Relaxed structures: Pm-3m RuAl(110) on R-3m Ca2AsI(10-14)

3 cells of RuAl(110) on 1 of Ca2AsI(10-14), with [1-10] along [1-210]; the film is strained by +3.8% and +0.3% in the plane and −1.0% along its normal. The learned potential PET-MAD placed the film on the substrate, for up to three pairs of terminations. DFT then relaxed up to 6 Å on each side of the interface, with the rest of the substrate held and the rest of the film rigid, and the same atoms of each slab alone.

The interface (18 Al, 6 As, 12 Ca, 6 I and 18 Ru atoms), relaxed in r2SCAN+rVV10:
60
Lattice="4.372 0 0 0 8.961 0 0 0 43.2" pbc="T T F"
I 2.186 2.826 7.311
Ca 4.368 5.431 7.346
As 2.182 7.234 7.375
Ca 4.366 0.179 7.623
Ca 2.181 7.485 10.285
As 4.37 0.432 10.507
I 4.372 4.909 10.552
Ca 2.186 2.34 10.707
Ca 0 0.659 13.393
As 2.186 2.562 13.623
I 2.186 7.042 13.623
Ca 0 4.465 13.853
Ca 2.186 2.792 16.522
I 0 0.214 16.751
As 0 4.695 16.751
Ca 2.186 6.598 16.981
Ca 0.035 4.923 19.612
I 2.23 2.22 19.782
As 2.228 6.828 19.897
Ca 0.049 8.673 20.238
I 0.096 4.298 22.69
Ca 2.27 6.782 22.841
Ca 2.274 1.92 22.992
As 0.108 8.856 23.344
Ru 0.265 1.333 25.442
Ru 0.264 7.376 25.421
Ru 0.274 4.349 25.47
Al 2.45 5.867 25.727
Al 2.449 8.835 25.665
Al 2.453 2.847 25.77
Al 0.271 2.861 27.588
Al 0.27 5.854 27.574
Al 0.273 8.829 27.554
Ru 2.455 1.347 27.722
Ru 2.455 4.363 27.703
Ru 2.455 7.356 27.706
Ru 0.27 1.367 29.698
Ru 0.27 4.357 29.704
Ru 0.27 7.341 29.696
Al 2.457 2.865 29.762
Al 2.457 5.851 29.762
Al 2.457 8.83 29.775
Ru 2.46 1.368 31.819
Al 0.273 2.861 31.802
Ru 2.46 4.355 31.819
Al 0.273 5.848 31.802
Ru 2.46 7.342 31.819
Al 0.273 8.835 31.802
Ru 0.274 1.368 33.863
Al 2.459 2.861 33.892
Ru 0.274 4.355 33.863
Al 2.459 5.848 33.892
Ru 0.274 7.342 33.863
Al 2.459 8.835 33.892
Ru 2.459 1.369 35.926
Al 0.273 2.863 35.914
Ru 2.459 4.356 35.926
Al 0.273 5.85 35.914
Ru 2.459 7.343 35.926
Al 0.273 8.837 35.914

The slab of R-3m Ca2AsI(10-14) alone (6 As, 12 Ca and 6 I atoms), relaxed in r2SCAN+rVV10:
24
Lattice="4.372 0 0 0 8.961 0 0 0 28.8" pbc="T T F"
I 2.186 2.826 6.525
Ca 4.368 5.431 6.561
As 2.182 7.234 6.59
Ca 4.366 0.179 6.837
Ca 2.181 7.485 9.499
As 4.37 0.432 9.721
I 4.372 4.909 9.766
Ca 2.186 2.34 9.921
Ca 0 0.659 12.608
As 2.186 2.562 12.837
I 2.186 7.042 12.837
Ca 0 4.465 13.067
Ca 2.186 2.792 15.736
I 0 0.214 15.966
As 0 4.695 15.966
Ca 2.186 6.598 16.195
Ca 0 4.92 18.876
I 2.186 2.344 19.042
As 2.186 6.813 19.085
Ca 0 8.712 19.312
Ca 2.186 7.082 21.962
As 0 0.023 22.219
Ca 2.186 1.829 22.239
I 4.371 4.425 22.278

The strained slab of Pm-3m RuAl(110) alone (18 Al and 18 Ru atoms), relaxed in r2SCAN+rVV10:
36
Lattice="4.372 0 0 0 8.961 0 0 0 24" pbc="T T F"
Ru 0.324 1.361 6.827
Al 2.511 2.855 6.824
Ru 0.324 4.348 6.827
Al 2.511 5.842 6.824
Ru 0.324 7.335 6.827
Al 2.511 8.829 6.824
Ru 2.509 1.361 8.893
Al 0.323 2.855 8.879
Ru 2.509 4.348 8.893
Al 0.324 5.842 8.879
Ru 2.51 7.335 8.893
Al 0.323 8.829 8.879
Ru 0.323 1.361 10.956
Al 2.509 2.855 10.96
Ru 0.323 4.348 10.956
Al 2.509 5.842 10.96
Ru 0.323 7.335 10.956
Al 2.509 8.829 10.96
Ru 2.508 1.361 13.046
Al 0.321 2.854 13.028
Ru 2.508 4.348 13.046
Al 0.321 5.841 13.028
Ru 2.508 7.335 13.046
Al 0.321 8.829 13.028
Ru 0.322 1.361 15.09
Al 2.507 2.854 15.118
Ru 0.322 4.348 15.09
Al 2.507 5.841 15.118
Ru 0.322 7.335 15.09
Al 2.507 8.828 15.118
Al 0.321 2.856 17.141
Al 0.321 5.843 17.141
Al 0.321 8.83 17.141
Ru 2.507 1.362 17.152
Ru 2.507 4.349 17.152
Ru 2.507 7.336 17.152
